Relaxed structures: W(110) on Sc2Si2O7(111) (thortveitite structure)

The metal film is strained to fit the substrate, and the learned potential PET-MAD placed it. DFT then relaxed the substrate's upper half and the film's two nearest planes, with the rest of the film rigid.

The interface (42 O, 12 Sc, 12 Si and 48 W atoms), relaxed in r2SCAN+rVV10:
114
Lattice="5.3419 0 0 -1.5108 15.0404 0 0 0 28.0703" pbc="T T F"
O 1.073 7.024 5.5
O 0.318 14.544 5.5
O 0.231 3.63 5.749
O -0.524 11.15 5.749
Sc 1.671 4.913 6.073
Sc 0.916 12.433 6.073
O 4.245 1.321 6.229
O 3.49 8.841 6.229
Si 2.969 0.265 6.411
Si 2.214 7.785 6.411
O 3.025 3.629 6.473
O 2.27 11.149 6.473
Si 4.458 2.968 6.692
O 3.117 6.455 6.745
Si 3.702 10.488 6.692
O 2.361 13.975 6.745
Sc -0.407 7.149 7.118
Sc -1.162 14.669 7.118
O 1.961 0.955 7.489
O 1.205 8.476 7.489
O 0.691 5.547 7.778
O -0.064 13.067 7.778
O 4.944 2.961 8.274
O 4.188 10.481 8.274
O 5.195 0.275 9.023
O 4.439 7.796 9.023
Sc 1.249 1.953 9.075
Sc 0.494 9.473 9.075
O 2.205 3.898 9.331
Si 1.313 5.262 9.255
O 1.45 11.418 9.331
Si 0.558 12.782 9.255
O 2.259 6.495 9.672
O 1.504 14.015 9.672
O 3.103 1.548 9.98
Si 3.984 0.193 10.063
Si 3.236 7.698 10.079
Sc 3.974 3.462 10.236
O 0.024 5.117 10.243
O 2.328 9.056 10.185
Sc 3.221 11 10.281
O -0.723 12.609 10.276
O 0.247 2.294 10.911
O -0.399 9.929 11.114
O 3.895 7.363 11.5
O 3.132 14.874 11.504
O 3.476 4.478 12.106
O 2.621 11.898 12.09
Sc -0.248 5.776 12.203
Sc -1.065 13.307 12.198
Si 0.908 2.36 12.393
O 2.41 1.853 12.456
O 0.911 3.973 12.711
Si -0.101 9.979 12.724
O 0.782 13.873 12.755
O 1.653 6.224 13.068
Sc 2.758 7.92 13.129
O 0.142 11.575 13.136
Sc 3.588 0.499 13.157
Si 2.337 4.688 13.326
Si 1.66 12.534 13.344
O 1.125 9.134 13.364
O 0.039 1.599 13.546
O 3.936 9.51 13.587
O 4.308 6.659 13.804
O 2.997 13.656 13.836
W 0.449 1.633 15.607
W 4.423 6.635 15.692
W 1.164 9.133 15.671
W 3.852 9.231 15.7
W 0.455 11.68 15.69
W 2.511 4.102 15.787
W 1.725 6.569 15.828
W 3.096 11.682 15.832
W 2.392 14.19 15.821
W 3.106 1.603 15.935
W -0.181 4.131 15.91
W -0.252 14.201 15.892
W 0.796 5.4 18.041
W 0.119 7.918 18.024
W 2.795 7.901 18.003
W -0.554 10.405 18.014
W 2.109 10.408 17.991
W -1.265 12.903 18.046
W 2.173 0.379 18.061
W 4.862 0.375 18.068
W 1.483 2.879 18.103
W 4.177 2.883 18.058
W 3.466 5.4 18.082
W 1.399 12.902 18.055
W 0.518 1.634 20.335
W 3.189 1.634 20.335
W -0.179 4.141 20.335
W 2.492 4.141 20.335
W 1.795 6.647 20.335
W 4.466 6.647 20.335
W 1.098 9.154 20.335
W 3.769 9.154 20.335
W 0.401 11.661 20.335
W 3.072 11.661 20.335
W -0.296 14.167 20.335
W 2.375 14.167 20.335
W 2.202 0.381 22.571
W 4.873 0.381 22.571
W 1.505 2.887 22.571
W 4.176 2.887 22.571
W 0.808 5.394 22.571
W 3.479 5.394 22.571
W 0.111 7.901 22.571
W 2.782 7.901 22.571
W -0.586 10.407 22.571
W 2.085 10.407 22.571
W -1.283 12.914 22.571
W 1.388 12.914 22.571

The substrate's slab alone (42 O, 12 Sc and 12 Si atoms), relaxed in r2SCAN+rVV10:
66
Lattice="5.3419 0 0 -1.5108 15.0404 0 0 0 28.0703" pbc="T T F"
O 1.073 7.024 5.5
O 0.318 14.544 5.5
O 0.231 3.63 5.749
O -0.524 11.15 5.749
Sc 1.671 4.913 6.073
Sc 0.916 12.433 6.073
O 4.245 1.321 6.229
O 3.49 8.841 6.229
Si 2.969 0.265 6.411
Si 2.214 7.785 6.411
O 3.025 3.629 6.473
O 2.27 11.149 6.473
Si 4.458 2.968 6.692
O 3.117 6.455 6.745
Si 3.702 10.488 6.692
O 2.361 13.975 6.745
Sc -0.407 7.149 7.118
Sc -1.162 14.669 7.118
O 1.961 0.955 7.489
O 1.205 8.476 7.489
O 0.691 5.547 7.778
O -0.064 13.067 7.778
O 4.944 2.961 8.274
O 4.188 10.481 8.274
O 5.195 0.275 9.023
O 4.439 7.796 9.023
Sc 1.249 1.953 9.075
Sc 0.494 9.473 9.075
O 2.205 3.898 9.331
Si 1.313 5.262 9.255
O 1.45 11.418 9.331
Si 0.558 12.782 9.255
O 2.259 6.495 9.672
O 1.504 14.015 9.672
Si 3.981 0.182 10.086
O 3.095 1.54 10.066
Sc 4.014 3.43 10.15
Si 3.226 7.702 10.087
O 2.339 9.061 10.08
Sc 3.258 10.954 10.152
O 0.026 5.115 10.26
O -0.728 12.635 10.263
O 0.342 2.437 11.01
O -0.411 9.958 11.006
O 3.092 14.887 11.55
O 3.847 7.367 11.553
O 3.316 4.393 11.807
O 2.561 11.91 11.815
Sc -0.437 5.729 12.19
Sc -1.187 13.252 12.195
O 1.401 6.411 12.495
O 0.649 13.935 12.519
Si 0.769 2.411 12.613
Si -0.018 9.934 12.618
O 2.159 1.685 12.879
Si 2.297 5.087 12.869
O 1.342 9.174 12.932
Si 1.547 12.609 12.879
O 1.016 4.049 13.07
O 0.255 11.569 13.07
Sc 3.564 0.453 13.236
Sc 2.783 7.968 13.23
O 4.948 1.803 13.533
O 4.123 9.363 13.512
O 3.413 5.86 13.799
O 2.674 13.385 13.801

The substrate's slab alone (42 O, 12 Sc and 12 Si atoms), relaxed in r2SCAN+rVV10:
66
Lattice="5.3419 0 0 -1.5108 15.0404 0 0 0 28.0703" pbc="T T F"
O 1.073 7.024 5.5
O 0.318 14.544 5.5
O 0.231 3.63 5.749
O -0.524 11.15 5.749
Sc 1.671 4.913 6.073
Sc 0.916 12.433 6.073
O 4.245 1.321 6.229
O 3.49 8.841 6.229
Si 2.969 0.265 6.411
Si 2.214 7.785 6.411
O 3.025 3.629 6.473
O 2.27 11.149 6.473
Si 4.458 2.968 6.692
O 3.117 6.455 6.745
Si 3.702 10.488 6.692
O 2.361 13.975 6.745
Sc -0.407 7.149 7.118
Sc -1.162 14.669 7.118
O 1.961 0.955 7.489
O 1.205 8.476 7.489
O 0.691 5.547 7.778
O -0.064 13.067 7.778
O 4.944 2.961 8.274
O 4.188 10.481 8.274
O 5.195 0.275 9.023
O 4.439 7.796 9.023
Sc 1.249 1.953 9.075
Sc 0.494 9.473 9.075
O 2.205 3.898 9.331
Si 1.313 5.262 9.255
O 1.45 11.418 9.331
Si 0.558 12.782 9.255
O 2.259 6.495 9.672
O 1.504 14.015 9.672
Si 3.98 0.183 10.085
O 3.094 1.541 10.067
Sc 4.014 3.432 10.147
Si 3.225 7.703 10.085
O 2.339 9.061 10.067
Sc 3.259 10.952 10.147
O 0.026 5.114 10.261
O -0.729 12.634 10.261
O 0.342 2.437 11.008
O -0.414 9.957 11.008
O 3.847 7.367 11.55
O 3.092 14.888 11.55
O 3.319 4.392 11.809
O 2.563 11.912 11.81
Sc -0.432 5.73 12.193
Sc -1.188 13.25 12.193
O 1.403 6.417 12.511
O 0.648 13.937 12.511
Si 0.763 2.411 12.615
Si 0.007 9.931 12.615
O 2.149 1.682 12.892
Si 2.302 5.09 12.871
O 1.393 9.202 12.892
Si 1.547 12.61 12.872
O 1.016 4.05 13.07
O 0.26 11.57 13.07
Sc 3.562 0.452 13.236
Sc 2.806 7.972 13.236
O 4.933 1.812 13.53
O 4.178 9.332 13.53
O 3.425 5.862 13.799
O 2.669 13.382 13.799

The strained film alone (48 W atoms), relaxed in r2SCAN+rVV10:
48
Lattice="5.3419 0 0 -1.5108 15.0404 0 0 0 28.0703" pbc="T T F"
W 0.132 2.093 15.785
W 2.803 2.093 15.785
W 2.106 4.6 15.785
W 4.777 4.6 15.785
W 1.409 7.106 15.785
W 4.08 7.106 15.785
W 0.712 9.613 15.785
W 3.383 9.613 15.785
W 0.015 12.12 15.785
W 2.686 12.12 15.785
W -0.682 14.627 15.785
W 1.989 14.627 15.785
W 1.814 0.837 18.015
W 4.485 0.837 18.015
W 1.117 3.344 18.015
W 3.788 3.344 18.015
W 0.42 5.851 18.015
W 3.091 5.851 18.015
W -0.277 8.357 18.015
W 2.394 8.357 18.015
W -0.974 10.864 18.015
W 1.697 10.864 18.015
W 1 13.371 18.015
W 3.671 13.371 18.015
W 0.129 2.089 20.314
W 2.8 2.089 20.314
W 2.103 4.596 20.314
W 4.774 4.596 20.314
W 1.406 7.103 20.314
W 4.077 7.103 20.314
W 0.709 9.61 20.314
W 3.38 9.61 20.314
W 0.012 12.116 20.314
W 2.683 12.116 20.314
W -0.685 14.623 20.314
W 1.986 14.623 20.314
W 1.813 0.836 22.549
W 4.484 0.836 22.549
W 1.116 3.343 22.549
W 3.787 3.343 22.549
W 0.419 5.849 22.549
W 3.09 5.849 22.549
W -0.278 8.356 22.549
W 2.393 8.356 22.549
W -0.975 10.863 22.549
W 1.696 10.863 22.549
W 0.999 13.37 22.549
W 3.67 13.37 22.549
